Relaxed structures: Fm-3m Pt(100) on R-3 Mo3Te4(10-11)

13 cells of Pt(100) on 2 of Mo3Te4(10-11), with [05-1] along [10-1-2]; the film is strained by +2.4% and −1.9% in the plane and −0.1% along its normal. The learned potential PET-MAD placed the film on the substrate, for up to three pairs of terminations. DFT then relaxed up to 6 Å on each side of the interface, with the rest of the substrate held and the rest of the film rigid, and the same atoms of each slab alone.

The interface (Mo24Pt78Te32), relaxed in r2SCAN+rVV10:
134
Lattice="6.804 7.1072 0 -7.424 7.1072 0 0 0 38.4" pbc="T T F"
Te 1.166 3.732 7.291
Te 0.857 10.839 7.291
Te -2.287 5.024 7.967
Te -2.597 12.132 7.967
Te -5.303 7.386 8.263
Te 1.811 7.386 8.263
Mo -3.949 9.795 8.297
Mo 3.165 9.795 8.297
Te -1.713 8.436 9.131
Te 5.401 8.436 9.131
Mo -4.618 4.835 9.446
Mo 2.496 4.835 9.446
Mo 1.144 2.504 9.737
Mo 0.835 9.611 9.737
Mo -2.385 3.69 10.359
Mo -2.696 10.797 10.359
Mo -4.072 8.406 10.607
Mo 3.042 8.406 10.607
Te 0.175 4.846 10.905
Te -0.135 11.954 10.905
Te -3.387 5.874 11.75
Te 3.727 5.874 11.75
Mo 2.414 3.473 11.857
Mo 2.104 10.58 11.857
Te 1.057 1.104 12.08
Te 0.747 8.211 12.08
Te -2.3 2.337 12.737
Te -2.61 9.444 12.737
Te 1.37 4.123 14.412
Te 1.06 11.23 14.412
Te 5.075 5.397 14.934
Te -1.952 5.31 15.129
Mo -3.639 10.058 15.274
Mo 3.464 10.083 15.337
Te -4.936 7.633 15.434
Te 2.126 7.699 15.41
Te -1.068 1.626 16.14
Te -1.331 8.747 16.086
Mo 2.818 5.14 16.496
Mo -4.233 5.136 16.637
Mo 1.532 2.756 16.785
Mo 1.174 9.912 16.831
Mo -2.23 11.119 17.217
Mo -2.01 3.898 17.473
Mo -3.586 8.667 17.638
Mo 3.409 8.69 17.661
Te 0.586 5.024 18.058
Te 0.271 12.261 18.219
Te 4.213 6.168 18.729
Mo 2.89 3.76 18.938
Te -2.717 6.175 18.942
Te -5.874 8.318 19.041
Mo 2.484 10.857 19.011
Te 1.107 8.302 19.123
Te -2.013 9.95 19.497
Te -1.687 2.351 19.745
Pt 0.126 12.334 21.003
Pt 0.086 0.831 21.199
Pt -4.004 5.801 21.187
Pt 4.114 7.43 21.208
Pt -2.631 11.832 21.24
Pt 1.451 6.824 21.328
Pt -4.52 8.572 21.266
Pt 0.823 9.703 21.311
Pt 2.095 4.193 21.356
Pt -1.21 6.276 21.36
Pt -0.495 3.714 21.517
Pt 3.435 10.275 21.483
Pt -1.782 8.835 21.64
Pt 5.934 6.306 23.202
Pt -5.654 6.857 23.184
Pt -1.56 1.888 23.321
Pt 1.168 2.461 23.328
Pt 3.217 5.814 23.28
Pt 2.528 8.501 23.349
Pt -3.561 10.186 23.317
Pt -0.811 10.78 23.277
Pt 1.843 11.316 23.328
Pt -2.253 4.716 23.422
Pt 0.49 5.265 23.395
Pt -2.989 7.369 23.382
Pt -0.135 7.946 23.43
Pt 0.137 0.828 25.26
Pt -0.512 3.558 25.279
Pt 2.2 4.149 25.27
Pt -3.946 5.787 25.311
Pt -1.219 6.333 25.328
Pt 1.535 6.877 25.316
Pt 4.251 7.394 25.269
Pt -4.6 8.514 25.268
Pt -1.876 9.092 25.266
Pt 0.848 9.639 25.285
Pt 3.566 10.135 25.289
Pt -2.518 11.811 25.252
Pt 0.168 12.367 25.26
Pt -1.551 1.952 27.226
Pt 1.161 2.499 27.226
Pt -2.218 4.686 27.226
Pt 0.495 5.232 27.226
Pt 3.207 5.779 27.226
Pt 5.919 6.326 27.226
Pt -5.596 6.872 27.226
Pt -2.884 7.419 27.226
Pt -0.172 7.966 27.226
Pt 2.541 8.512 27.226
Pt -3.551 10.153 27.226
Pt -0.838 10.699 27.226
Pt 1.874 11.246 27.226
Pt 0.139 0.859 29.183
Pt -0.528 3.593 29.183
Pt 2.184 4.14 29.183
Pt -3.907 5.78 29.183
Pt -1.194 6.327 29.183
Pt 1.518 6.873 29.183
Pt 4.23 7.42 29.183
Pt -4.573 8.513 29.183
Pt -1.861 9.06 29.183
Pt 0.852 9.607 29.183
Pt 3.564 10.153 29.183
Pt -2.527 11.794 29.183
Pt 0.185 12.34 29.183
Pt -1.552 1.956 31.092
Pt 1.161 2.503 31.092
Pt -2.218 4.69 31.092
Pt 0.494 5.236 31.092
Pt 3.207 5.783 31.092
Pt 5.919 6.33 31.092
Pt -5.597 6.877 31.092
Pt -2.885 7.423 31.092
Pt -0.172 7.97 31.092
Pt 2.54 8.517 31.092
Pt -3.551 10.157 31.092
Pt -0.839 10.704 31.092
Pt 1.874 11.25 31.092

The strained slab of Fm-3m Pt(100) alone (Pt78), relaxed in r2SCAN+rVV10:
78
Lattice="6.804 7.1072 0 -7.424 7.1072 0 0 0 23.04" pbc="T T F"
Pt 0.177 0.84 6.701
Pt -0.49 3.574 6.702
Pt 2.222 4.12 6.701
Pt -3.868 5.759 6.702
Pt -1.156 6.306 6.702
Pt 1.556 6.853 6.701
Pt 4.269 7.4 6.702
Pt -4.535 8.493 6.701
Pt -1.823 9.04 6.701
Pt 0.89 9.587 6.702
Pt 3.602 10.134 6.702
Pt -2.489 11.773 6.701
Pt 0.224 12.32 6.701
Pt -1.51 1.931 8.605
Pt 1.202 2.478 8.605
Pt -2.177 4.665 8.606
Pt 0.536 5.212 8.606
Pt 3.248 5.758 8.606
Pt 5.96 6.305 8.605
Pt -5.555 6.852 8.606
Pt -2.843 7.398 8.606
Pt -0.131 7.945 8.606
Pt 2.582 8.492 8.606
Pt -3.51 10.132 8.605
Pt -0.797 10.678 8.605
Pt 1.915 11.225 8.606
Pt 0.183 0.835 10.546
Pt -0.484 3.569 10.546
Pt 2.229 4.115 10.546
Pt -3.863 5.756 10.546
Pt -1.15 6.302 10.546
Pt 1.562 6.849 10.546
Pt 4.275 7.396 10.546
Pt -4.529 8.489 10.546
Pt -1.817 9.036 10.546
Pt 0.895 9.583 10.546
Pt 3.608 10.129 10.546
Pt -2.483 11.769 10.546
Pt 0.229 12.316 10.546
Pt -1.504 1.927 12.496
Pt 1.208 2.474 12.496
Pt -2.171 4.66 12.496
Pt 0.541 5.207 12.496
Pt 3.254 5.754 12.496
Pt 5.966 6.3 12.496
Pt -5.55 6.847 12.496
Pt -2.837 7.394 12.496
Pt -0.125 7.941 12.496
Pt 2.587 8.487 12.496
Pt -3.504 10.127 12.496
Pt -0.791 10.674 12.496
Pt 1.921 11.221 12.496
Pt 0.186 0.834 14.452
Pt -0.481 3.568 14.452
Pt 2.231 4.114 14.452
Pt -3.86 5.755 14.452
Pt -1.147 6.301 14.452
Pt 1.565 6.848 14.452
Pt 4.277 7.395 14.452
Pt -4.526 8.488 14.452
Pt -1.814 9.035 14.452
Pt 0.898 9.582 14.452
Pt 3.611 10.128 14.452
Pt -2.48 11.768 14.452
Pt 0.232 12.315 14.452
Pt -1.505 1.931 16.361
Pt 1.208 2.478 16.361
Pt -2.171 4.664 16.361
Pt 0.541 5.211 16.361
Pt 3.253 5.758 16.361
Pt 5.966 6.305 16.361
Pt -5.55 6.851 16.361
Pt -2.838 7.398 16.361
Pt -0.125 7.945 16.361
Pt 2.587 8.491 16.361
Pt -3.504 10.132 16.361
Pt -0.792 10.678 16.361
Pt 1.92 11.225 16.361
